Relaxed structures from a DFT study of these cases:
- an O vacancy near the interface of amorphous Al2O3 on amorphous In3GaZn2O8
- an O vacancy with added F near the interface of amorphous Al2O3 on amorphous In3GaZn2O8

They can include metastable forms and reference structures, such as a clean host or a free molecule. Learned potentials proposed many of the starting structures, and made any amorphous part.

A periodic cell (Al52FGa10In30O157Zn20, charge +1), relaxed in r2SCAN:
270
Lattice="11 0 0 0 11 0 0 0 26.1985" pbc="T T T"
Ga 5.023 4.821 0.028
O 7.672 9.606 0.23
O 0.315 10.073 0.186
In 8.102 3.553 0.384
Zn 3.585 0.29 0.755
In 2.325 3.645 0.753
F 5.592 7.636 0.827
O 5.816 3.128 0.93
O 9.127 5.126 1.109
In 9.442 9.041 1.141
Zn 7.562 0.433 1.155
O 3.734 5.289 1.23
In 3.283 7.485 1.177
O 1.177 7.748 1.177
In 10.983 5.997 1.498
O 8.934 2.115 1.648
Zn 10.855 2.217 1.71
O 3.207 9.687 1.77
O 3.223 2.013 1.89
Zn 1.264 9.809 1.993
O 5.97 0.173 2.338
O 0.839 3.836 2.298
O 9.426 7.438 2.46
O 8.863 10.517 2.578
O 0.799 0.719 2.664
In 5.318 2.12 2.718
Zn 8.27 5.733 2.747
O 6.436 5.947 3.036
O 3.885 7.278 3.118
Zn 4.567 5.314 3.258
Ga 2.312 1.502 3.491
Zn 8.86 2.788 3.516
O 0.585 6.459 3.628
In 4.247 9.428 3.592
O 0.223 9.37 3.669
Ga 10.21 10.957 3.797
O 7.155 2.018 3.911
O 9.41 4.545 4.045
O 4.799 3.571 4.074
O 3.624 0.396 4.246
Ga 10.229 7.676 4.17
In 7.212 10.778 4.176
In 0.661 4.386 4.348
Zn 2.361 7.032 4.351
O 6.093 9.043 4.358
O 10.038 1.601 4.576
O 2.701 5.217 4.748
In 6.503 7.033 4.798
O 1.801 2.548 4.905
O 8.606 7.222 5.131
O 2.971 8.675 5.228
Zn 1.225 9.448 5.391
O 9.008 10.264 5.425
In 6.34 2.996 5.576
O 6.897 5.065 5.811
O 10.917 8.077 5.949
Zn 4.392 0.569 6.03
O 6.443 0.565 6.025
In 9.004 5.01 6.122
In 3.148 3.946 6.216
O 0.157 4.84 6.336
O 5.149 6.955 6.384
In 9.159 1.138 6.468
Zn 1.239 1.571 6.546
O 4.562 2.455 6.569
O 8.149 3 6.763
In 8.995 8.451 6.92
O 1.246 10.643 6.856
Zn 0.447 6.552 7.131
In 3.898 8.319 7.171
Zn 5.869 5.493 7.413
O 10.667 1.972 7.521
O 4.335 10.362 7.596
O 2.162 2.847 7.735
O 9.442 6.435 7.718
O 1.835 7.772 7.905
O 7.233 8.77 7.979
In 6.462 10.782 8.021
O 4.178 4.732 8.13
Ga 0.98 9.485 8.231
O 8.401 0.559 8.366
In 4.031 2.566 8.694
O 10.217 9.168 8.786
O 5.965 1.727 8.913
In 7.788 2.796 8.864
O 6.855 4.825 8.988
In 0.408 3.035 9.097
Zn 8.671 5.604 9.29
O 4.405 8.101 9.283
O 9.474 3.852 9.708
Zn 2.32 7.53 9.852
In 6.594 8.193 9.928
O 1.842 9.674 9.857
In 3.984 10.158 9.895
O 3.258 1.11 9.996
In 4.847 5.196 10.111
In 9.286 0.091 10.173
O 6.117 10.243 10.188
Ga 10.185 8.059 10.344
O 10.864 1.37 10.394
O 1.853 3.755 10.392
O 8.526 7.223 10.419
O 0.56 6.92 10.628
Zn 1.498 0.45 10.668
O 4.656 3.241 10.737
Zn 5.982 1.645 10.929
O 7.971 1.68 10.866
O 3.231 6.324 11.078
O 6.043 6.515 11.17
O 9.88 9.529 11.511
Ga 3.012 2.747 11.558
In 9.262 2.954 11.843
In 1.448 5.317 11.853
O 3.75 9.559 12.016
Zn 7.893 6.381 12.144
O 2.115 1.293 12.322
In 4.514 7.507 12.301
O 10.849 4.034 12.432
O 7.979 4.528 12.608
O 5.313 1.247 12.686
O 6.276 8.606 12.655
O 2.91 4.08 12.84
Zn 5.53 10.369 12.799
O 10.015 1.399 13.281
Ga 9.93 8.966 13.288
O 8.716 7.562 13.492
Ga 0.833 1.443 13.586
In 2.459 9.479 13.636
O 0.63 8.383 13.729
O 0.933 5.663 14.042
O 3.405 7.546 13.998
Ga 5.891 2.065 14.199
O 5.685 3.911 14.245
Al 10.962 4.233 14.16
Al 7.533 4.213 14.285
Zn 3.848 4.498 14.353
O 7.702 2.415 14.47
In 7.147 8.521 14.563
O 1.306 10.954 14.565
O 0.929 2.88 14.723
O 6.344 10.458 14.67
O 9.396 9.92 14.806
Al 0.754 7.1 14.952
O 9.461 4.485 15.077
In 9.146 1.074 15.195
O 7.288 5.7 15.359
O 3.061 9.396 15.724
Al 3.636 7.643 15.838
O 5.242 1.58 15.921
O 4.04 5.774 15.887
O 10.211 7.261 15.863
O 5.614 7.689 15.921
Al 8.972 5.983 15.967
O 1.92 6.902 16.233
Al 6.14 0.073 16.282
O 2.997 3.53 16.271
Al 9.756 8.965 16.299
Al 1.808 10.534 16.251
Al 5.76 5.858 16.369
Al 1.221 2.644 16.475
O 8.073 8.46 16.612
O 10.389 2.057 16.679
Al 2.37 5.198 16.678
O 7.829 0.391 16.78
O 2.053 1.149 16.869
Al 4.53 2.881 16.934
O 0.273 9.737 16.922
O 0.64 4.316 17.035
O 5.72 4.192 17.213
Al 9.776 3.595 17.352
O 5.485 9.861 17.392
Al 6.522 8.284 17.462
O 8.891 5.186 17.557
O 8.034 2.904 17.786
O 6.607 6.421 17.949
O 3.848 7.752 17.859
Al 7.254 4.471 18.089
O 2.572 10.272 18.222
Al 7.916 1.252 18.313
Al 4.061 9.41 18.312
O 4.186 2.053 18.437
O 2.537 5.301 18.44
Al 2.529 1.153 18.684
Al 0.808 9.627 18.652
O 1.415 2.578 18.818
Al 2.671 6.97 18.919
O 6.457 0.659 19.141
Al 1.088 4.375 19.064
O 1.294 8.011 19.14
O 10.183 3.502 19.166
O 6.802 8.575 19.222
O 10.118 9.099 19.249
O 9.309 0.908 19.357
Al 10.87 1.865 19.538
O 0.031 5.764 19.454
O 0.754 0.199 19.563
Al 7.187 6.848 19.663
Al 5.05 1.598 19.939
O 7.462 4.748 19.855
Al 9.413 5.048 19.92
Al 10.637 7.452 19.896
O 8.894 6.819 20.029
O 4.503 9.384 20.127
Al 6.358 10.048 20.221
Al 9.464 10.371 20.237
O 3.302 0.931 20.387
O 3.353 6.823 20.541
O 5.876 6.429 20.823
O 1.82 4.312 20.921
O 5.838 2.881 20.984
O 7.939 10.235 21.028
O 5.529 0.397 21.338
O 0.419 1.893 21.284
Al 6.123 4.681 21.257
Al 4.775 7.802 21.256
Al 0.947 0.168 21.439
Al 3.769 10.543 21.416
O 9.804 4.64 21.614
Al 2.886 5.535 21.645
O 0.115 7.437 21.62
O 2.093 9.783 21.555
O 10.395 10.393 21.717
O 6.125 8.783 21.978
Al 1.325 3.1 22.106
Al 6.47 1.676 22.283
O 4.345 4.699 22.279
Al 1.669 8.126 22.402
Al 0.041 5.76 22.512
Al 7.527 9.586 22.605
O 8.106 2.334 22.683
O 3.634 8.066 22.671
O 7.144 4.957 22.766
O 1.806 6.276 22.834
O 2.735 2.415 23.025
Al 8.772 4.14 22.967
O 3.925 10.849 23.23
O 1 0.388 23.416
O 0.565 4.025 23.365
O 8.941 8.92 23.445
Al 10.428 10.01 23.415
O 6.958 0.071 23.501
Al 4.116 3.413 23.466
O 5.517 2.356 23.661
O 9.7 5.894 23.739
Al 2.634 0.826 23.864
O 0.701 8.788 23.868
Al 8.543 1.549 24.241
Al 6.571 5.837 24.192
Al 4.077 7.804 24.323
Al 5.359 10.69 24.262
Al 9.188 7.414 24.396
O 9.814 0.353 24.53
O 9.274 3.363 24.606
O 4.916 6.276 24.666
O 5.348 9.01 24.783
O 7.474 7.205 24.859
Al 10.99 3.828 24.997
Al 0.495 0.61 25.348
O 3.988 3.512 25.275
O 6.673 4.595 25.405
O 2.741 8.036 25.415
O 2.301 0.67 25.548
Al 5.674 2.259 25.509
O 7.428 1.721 25.612
Al 0.92 8.404 25.641
O 5.015 0.642 25.688
O 10.184 7.748 25.79
O 0.376 2.318 25.935
Al 6.596 8.402 25.859
O 0.897 4.947 26.02

A periodic cell (Al52FGa10In30O157Zn20, charge +1), relaxed in r2SCAN:
270
Lattice="11 0 0 0 11 0 0 0 26.1985" pbc="T T T"
O 7.688 9.634 0.206
O 0.325 10.066 0.198
In 8.322 3.479 0.273
Zn 3.58 0.275 0.725
In 2.554 3.686 0.662
F 5.638 7.665 0.839
O 9.311 5.038 1.09
In 3.386 7.432 1.123
In 9.461 9.053 1.091
Zn 7.52 0.424 1.157
O 5.903 3.005 1.157
Ga 5.729 4.888 1.176
O 1.275 7.734 1.162
O 3.898 5.247 1.361
In 0.108 5.992 1.416
O 9.031 2.068 1.645
Zn 10.96 2.303 1.64
O 3.251 9.655 1.751
O 3.249 1.977 1.891
Zn 1.315 9.766 1.968
O 1.012 3.846 2.27
O 5.982 0.029 2.407
O 9.439 7.429 2.395
O 0.817 0.726 2.63
O 8.861 10.484 2.577
O 6.518 5.661 2.68
Zn 8.456 5.675 2.706
In 5.256 1.938 2.843
O 3.918 7.232 3.137
Zn 4.12 5.191 3.439
Ga 2.308 1.524 3.467
Zn 8.833 2.695 3.49
O 0.58 6.447 3.588
O 0.226 9.367 3.631
In 4.301 9.436 3.551
Ga 10.278 10.998 3.656
O 7.143 1.931 3.941
O 9.418 4.452 4.014
O 4.749 3.517 4.112
Ga 10.2 7.666 4.109
O 3.675 0.435 4.201
In 7.251 10.654 4.202
In 0.638 4.37 4.302
Zn 2.304 7.095 4.31
O 6.135 8.883 4.261
O 10.022 1.527 4.592
In 6.434 6.861 4.603
O 2.652 5.255 4.811
O 1.78 2.543 4.902
O 8.55 7.115 5.004
O 2.948 8.724 5.179
Zn 1.168 9.44 5.386
O 8.943 10.175 5.5
In 6.302 2.906 5.59
O 6.86 5.002 5.671
O 10.862 8.036 5.884
Zn 4.337 0.511 6.04
O 6.377 0.472 6.005
In 8.977 4.947 6.077
In 3.096 3.909 6.25
O 5.085 6.862 6.232
O 0.137 4.822 6.288
In 9.148 1.067 6.475
Zn 1.173 1.569 6.54
O 4.513 2.397 6.578
O 8.103 2.957 6.745
In 8.921 8.391 6.846
O 1.148 10.638 6.845
Zn 0.403 6.533 7.085
In 3.892 8.251 7.103
Zn 5.848 5.465 7.32
O 10.602 2.045 7.484
O 9.378 6.388 7.649
O 4.296 10.291 7.576
O 2.123 2.799 7.756
O 1.8 7.748 7.846
O 7.166 8.702 7.916
In 6.44 10.734 8.008
O 4.155 4.702 8.079
Ga 0.937 9.456 8.216
O 8.374 0.529 8.374
In 4.006 2.519 8.697
O 10.179 9.112 8.751
O 5.95 1.693 8.909
In 7.769 2.767 8.853
O 6.819 4.822 8.905
In 0.37 3.006 9.118
O 4.386 8.012 9.204
Zn 8.641 5.579 9.257
O 9.43 3.832 9.714
Zn 2.278 7.494 9.804
O 1.822 9.624 9.831
In 6.567 8.124 9.86
In 3.967 10.081 9.86
O 3.277 1.04 9.979
In 4.803 5.2 10.056
O 6.099 10.166 10.149
In 9.255 0.075 10.192
O 10.875 1.302 10.341
Ga 10.153 8.04 10.324
O 1.828 3.752 10.387
O 8.499 7.19 10.39
O 0.522 6.887 10.589
Zn 1.521 0.422 10.655
O 4.62 3.24 10.71
Zn 5.943 1.631 10.92
O 7.944 1.667 10.87
O 3.199 6.319 11.05
O 6.009 6.494 11.141
O 9.851 9.504 11.498
Ga 2.988 2.778 11.571
In 1.413 5.322 11.845
In 9.196 2.961 11.878
O 3.736 9.534 11.991
Zn 7.858 6.405 12.143
O 2.099 1.313 12.302
In 4.49 7.477 12.298
O 10.827 4.007 12.42
O 7.933 4.547 12.598
O 5.304 1.226 12.678
O 6.242 8.568 12.686
O 2.899 4.112 12.841
Zn 5.512 10.342 12.804
O 10 1.387 13.268
Ga 9.914 8.971 13.288
O 8.699 7.571 13.487
Ga 0.819 1.45 13.576
In 2.453 9.475 13.629
O 0.617 8.39 13.712
O 0.892 5.676 14.01
O 3.389 7.542 13.997
Al 10.938 4.236 14.148
Ga 5.884 2.058 14.188
O 5.667 3.904 14.242
Al 7.51 4.229 14.284
O 7.698 2.423 14.436
Zn 3.834 4.5 14.371
In 7.131 8.517 14.582
O 1.309 10.964 14.55
O 0.909 2.887 14.717
O 6.345 10.468 14.667
O 9.393 9.928 14.81
Al 0.738 7.106 14.937
O 9.427 4.505 15.035
In 9.134 1.083 15.196
O 7.265 5.721 15.352
O 3.058 9.408 15.709
Al 3.627 7.656 15.843
O 5.236 1.59 15.914
O 4.035 5.789 15.897
O 10.196 7.269 15.851
O 5.606 7.704 15.941
Al 8.957 5.987 15.954
O 1.907 6.91 16.213
Al 1.807 10.548 16.245
Al 6.134 0.083 16.281
O 2.991 3.547 16.26
Al 9.753 8.973 16.305
Al 5.752 5.876 16.389
Al 1.205 2.661 16.476
O 8.067 8.478 16.624
O 10.368 2.08 16.678
Al 2.357 5.214 16.68
O 7.817 0.417 16.782
O 2.039 1.166 16.862
Al 4.528 2.897 16.929
O 0.276 9.745 16.919
O 0.628 4.335 17.024
O 5.72 4.206 17.217
Al 9.761 3.606 17.382
O 5.485 9.877 17.396
O 8.874 5.193 17.54
Al 6.519 8.299 17.486
O 8.02 2.92 17.824
O 3.838 7.779 17.86
O 6.597 6.434 17.971
Al 7.242 4.49 18.122
O 2.573 10.293 18.213
Al 7.904 1.262 18.328
Al 4.065 9.435 18.329
O 4.185 2.069 18.429
O 2.529 5.326 18.436
Al 2.527 1.171 18.685
Al 0.815 9.649 18.654
O 1.41 2.599 18.803
Al 2.682 6.988 18.932
Al 1.092 4.397 19.076
O 6.449 0.668 19.16
O 10.18 3.524 19.18
O 1.305 8.032 19.151
O 6.79 8.586 19.245
O 10.125 9.12 19.244
O 9.307 0.922 19.359
Al 10.868 1.884 19.538
O 0.028 5.781 19.467
O 0.758 0.226 19.561
Al 7.19 6.854 19.691
Al 5.046 1.623 19.941
O 7.468 4.794 19.886
Al 10.642 7.475 19.9
Al 9.41 5.072 19.953
O 8.902 6.849 20.036
O 4.502 9.426 20.135
Al 9.464 10.385 20.238
Al 6.355 10.064 20.26
O 3.323 0.953 20.386
O 3.396 6.825 20.538
O 1.844 4.333 20.898
O 5.908 6.463 20.893
O 5.843 2.938 20.961
O 7.95 10.245 21.044
O 0.426 1.928 21.277
Al 4.782 7.834 21.269
O 5.549 0.451 21.377
Al 6.102 4.728 21.361
Al 3.772 10.569 21.448
Al 0.934 0.208 21.453
O 9.789 4.658 21.638
Al 2.91 5.545 21.649
O 0.123 7.477 21.618
O 2.083 9.844 21.553
O 10.392 10.413 21.721
O 6.112 8.852 21.969
Al 1.361 3.123 22.087
Al 6.445 1.79 22.256
O 4.342 4.682 22.293
Al 1.683 8.168 22.385
Al 0.063 5.79 22.513
O 3.611 8.195 22.624
Al 7.537 9.577 22.613
O 8.109 2.312 22.707
O 1.833 6.324 22.807
O 7.12 4.906 22.92
O 2.75 2.442 23.024
Al 8.777 4.126 22.997
O 0.625 4.075 23.331
O 3.945 10.91 23.262
O 0.989 0.434 23.42
O 8.942 8.895 23.449
Al 10.426 9.986 23.407
O 7.032 0.066 23.57
Al 4.114 3.445 23.553
O 5.546 2.395 23.687
O 9.763 5.933 23.744
Al 2.629 0.869 23.875
O 0.731 8.819 23.864
Al 8.374 1.311 24.188
Al 4.116 7.896 24.258
Al 5.379 10.794 24.309
Al 6.524 5.785 24.38
Al 9.202 7.401 24.422
O 9.787 0.297 24.533
O 4.948 6.417 24.459
O 9.342 3.455 24.595
O 5.376 9.101 24.785
O 7.516 7.175 24.948
Al 0.07 3.847 24.962
Al 0.476 0.608 25.324
O 4.009 3.378 25.335
O 2.796 8.084 25.398
O 2.286 0.635 25.549
O 7.415 1.761 25.62
Al 5.612 2.409 25.606
Al 0.98 8.419 25.623
O 6.656 4.674 25.746
O 5.062 0.712 25.759
O 10.248 7.741 25.79
Al 6.611 8.427 25.825
O 0.367 2.314 25.883
O 1.042 4.931 25.98

A periodic cell (Al52FGa10In30O157Zn20, charge +1), relaxed in r2SCAN:
270
Lattice="11 0 0 0 11 0 0 0 26.1985" pbc="T T T"
O 7.634 9.488 0.132
O 0.33 10.091 0.204
In 8.302 3.478 0.327
Zn 3.612 0.273 0.691
In 2.629 3.701 0.651
Zn 6.952 0.202 0.774
F 5.587 7.735 0.893
O 9.254 5.112 1.09
In 3.43 7.423 1.13
In 9.425 9.19 1.072
O 6.04 2.984 1.233
O 1.327 7.803 1.165
In 10.963 6.232 1.275
O 3.888 5.239 1.462
Zn 0.062 2.334 1.572
O 9.207 2.237 1.707
O 3.287 9.666 1.738
O 3.343 1.953 1.794
Ga 5.606 4.599 2.007
Zn 1.365 9.797 1.98
O 9.433 7.538 2.372
O 5.939 10.893 2.427
O 1.344 3.507 2.502
O 0.877 0.731 2.602
O 8.853 10.523 2.609
Zn 8.521 5.731 2.769
O 6.626 5.891 2.772
In 5.223 1.799 2.858
O 3.818 7.29 3.188
Ga 2.246 1.807 3.372
Ga 10.332 0.08 3.54
Zn 8.832 2.678 3.516
O 0.527 6.44 3.524
Zn 3.749 5.303 3.551
O 0.225 9.405 3.636
In 4.289 9.515 3.562
O 4.945 3.785 3.662
O 7.099 1.941 3.918
O 3.701 0.629 4.14
O 9.418 4.451 4.071
Ga 10.175 7.721 4.097
In 7.283 10.647 4.201
In 0.591 4.401 4.318
Zn 2.166 7.24 4.315
O 6.066 8.943 4.418
O 10.022 1.498 4.618
In 6.404 6.904 4.669
O 1.784 2.615 4.995
O 2.522 5.39 4.987
O 8.543 7.128 5
O 2.901 8.844 5.184
Zn 1.1 9.53 5.404
In 6.322 2.932 5.584
O 8.854 10.151 5.611
O 6.839 5.014 5.726
O 10.866 8.037 5.864
Zn 4.304 0.641 6.01
O 6.334 0.56 5.989
In 8.97 4.937 6.123
O 5.012 6.855 6.263
O 4.45 2.605 6.44
O 0.169 4.826 6.352
In 9.182 1.042 6.508
Zn 1.148 1.586 6.543
In 2.864 4.059 6.472
O 8.114 2.949 6.739
In 8.896 8.383 6.863
O 1.032 10.675 6.89
Zn 0.39 6.566 7.099
In 3.877 8.329 7.08
Zn 5.78 5.461 7.349
O 10.583 2.121 7.487
O 4.261 10.382 7.545
O 9.357 6.391 7.662
O 1.79 7.781 7.846
O 2.113 2.716 7.852
O 7.121 8.7 7.922
In 6.426 10.741 7.957
O 4.084 4.734 8.164
Ga 0.908 9.465 8.242
O 8.358 0.534 8.392
In 4.031 2.518 8.682
In 7.769 2.761 8.848
O 10.153 9.097 8.762
O 5.941 1.703 8.852
O 6.783 4.808 8.915
In 0.339 2.994 9.174
O 4.359 8.08 9.195
Zn 8.598 5.582 9.272
O 9.398 3.838 9.733
Zn 2.292 7.506 9.797
O 1.809 9.642 9.843
In 6.543 8.16 9.875
In 3.955 10.112 9.866
O 3.28 1.067 10.011
In 4.808 5.178 10.121
O 6.091 10.216 10.136
In 9.219 0.061 10.214
O 10.851 1.276 10.347
Ga 10.145 8.028 10.334
O 1.824 3.749 10.402
O 8.481 7.198 10.392
O 0.528 6.888 10.579
Zn 1.508 0.421 10.669
O 4.637 3.213 10.713
Zn 5.933 1.585 10.901
O 7.922 1.665 10.873
O 3.201 6.333 11.057
O 6 6.52 11.143
O 9.842 9.495 11.506
Ga 2.995 2.753 11.566
In 1.419 5.319 11.839
In 9.162 2.962 11.896
O 3.728 9.545 12.003
Zn 7.85 6.415 12.144
O 2.088 1.302 12.313
In 4.482 7.495 12.309
O 10.815 4.002 12.397
O 7.898 4.553 12.579
O 5.292 1.228 12.681
O 6.242 8.583 12.68
O 2.918 4.106 12.825
Zn 5.498 10.349 12.829
O 9.989 1.382 13.267
Ga 9.914 8.967 13.297
O 8.695 7.569 13.489
Ga 0.806 1.441 13.581
In 2.448 9.482 13.645
O 0.62 8.388 13.712
O 0.895 5.673 13.991
O 3.386 7.544 14.009
Al 10.935 4.236 14.122
Ga 5.881 2.063 14.186
O 5.664 3.906 14.25
Al 7.507 4.236 14.275
O 7.698 2.425 14.415
Zn 3.827 4.494 14.374
In 7.128 8.51 14.584
O 1.301 10.967 14.571
O 0.911 2.893 14.702
O 6.343 10.459 14.675
O 9.401 9.927 14.814
Al 0.744 7.097 14.931
O 9.417 4.519 14.978
In 9.125 1.082 15.196
O 7.263 5.726 15.342
O 3.05 9.401 15.723
O 10.2 7.263 15.841
O 5.241 1.585 15.912
O 4.037 5.781 15.905
Al 8.963 5.977 15.932
Al 3.624 7.646 15.855
O 5.605 7.697 15.945
O 1.904 6.891 16.213
Al 6.134 0.077 16.289
O 2.996 3.538 16.256
Al 9.758 8.966 16.307
Al 1.803 10.544 16.267
Al 5.759 5.868 16.389
Al 1.206 2.655 16.455
O 8.07 8.476 16.62
O 10.372 2.079 16.665
Al 2.361 5.201 16.692
O 7.82 0.411 16.78
O 2.036 1.167 16.876
Al 4.538 2.893 16.929
O 0.274 9.736 16.938
O 0.637 4.313 17.04
O 5.736 4.197 17.214
Al 9.777 3.588 17.413
O 5.484 9.866 17.399
O 8.888 5.172 17.509
Al 6.527 8.291 17.485
O 8.037 2.903 17.832
O 3.833 7.766 17.864
O 6.618 6.422 17.965
Al 7.265 4.48 18.113
O 2.571 10.288 18.219
Al 7.917 1.246 18.332
Al 4.063 9.423 18.332
O 4.2 2.065 18.43
O 2.538 5.309 18.446
Al 2.545 1.169 18.694
Al 0.819 9.632 18.675
O 1.42 2.581 18.849
Al 2.691 6.969 18.949
Al 1.11 4.378 19.103
O 6.463 0.645 19.153
O 10.187 3.507 19.206
O 1.317 8.017 19.173
O 6.814 8.572 19.238
O 10.133 9.092 19.263
O 9.317 0.903 19.366
O 0.04 5.76 19.486
O 0.75 0.198 19.599
Al 10.878 1.865 19.568
Al 7.211 6.843 19.686
Al 5.067 1.601 19.939
O 7.5 4.77 19.878
Al 10.657 7.454 19.927
Al 9.43 5.051 19.998
O 8.917 6.827 20.064
O 4.511 9.395 20.13
Al 9.482 10.367 20.249
Al 6.373 10.036 20.263
O 3.349 0.926 20.378
O 3.402 6.799 20.552
O 1.859 4.325 20.925
O 5.91 6.434 20.855
O 5.869 2.906 20.963
O 7.967 10.219 21.053
O 0.414 1.914 21.304
Al 6.145 4.703 21.334
Al 4.8 7.807 21.259
O 5.569 0.413 21.362
Al 3.794 10.546 21.447
Al 0.931 0.187 21.493
O 0.143 7.449 21.648
O 2.1 9.83 21.572
O 9.832 4.644 21.683
Al 2.938 5.526 21.68
O 10.393 10.371 21.747
O 6.135 8.817 21.95
Al 1.371 3.102 22.102
Al 6.488 1.73 22.252
O 4.38 4.675 22.327
Al 1.707 8.154 22.4
Al 0.108 5.763 22.559
O 3.638 8.172 22.622
Al 7.541 9.556 22.627
O 8.136 2.304 22.694
O 7.173 4.918 22.844
O 1.869 6.318 22.841
O 2.78 2.402 22.978
Al 8.784 4.076 23.006
O 3.986 10.887 23.263
O 1.018 0.445 23.404
O 0.7 4.065 23.378
Al 10.388 9.916 23.42
O 7.077 0.074 23.544
Al 4.142 3.379 23.524
O 8.918 8.817 23.487
O 5.54 2.287 23.662
Al 2.662 0.844 23.843
O 9.856 5.871 23.841
O 0.743 8.821 23.878
Al 8.472 1.372 24.212
Al 4.154 7.924 24.257
Al 5.431 10.851 24.304
Al 6.529 5.63 24.39
O 9.821 0.258 24.524
Al 9.213 7.328 24.479
O 9.377 3.341 24.593
O 5.062 6.501 24.551
O 5.42 9.131 24.757
Al 0.083 3.828 24.984
O 7.567 6.979 25.028
Al 0.523 0.585 25.282
O 4.015 3.356 25.3
O 6.654 4.236 25.413
O 2.827 8.085 25.393
O 2.339 0.539 25.504
Al 5.74 2.596 25.573
Al 1.031 8.477 25.635
O 7.499 1.677 25.664
O 5.201 0.746 25.823
O 0.477 2.288 25.839
O 10.278 7.753 25.829
Al 6.562 8.242 25.763
O 0.975 4.873 26.139
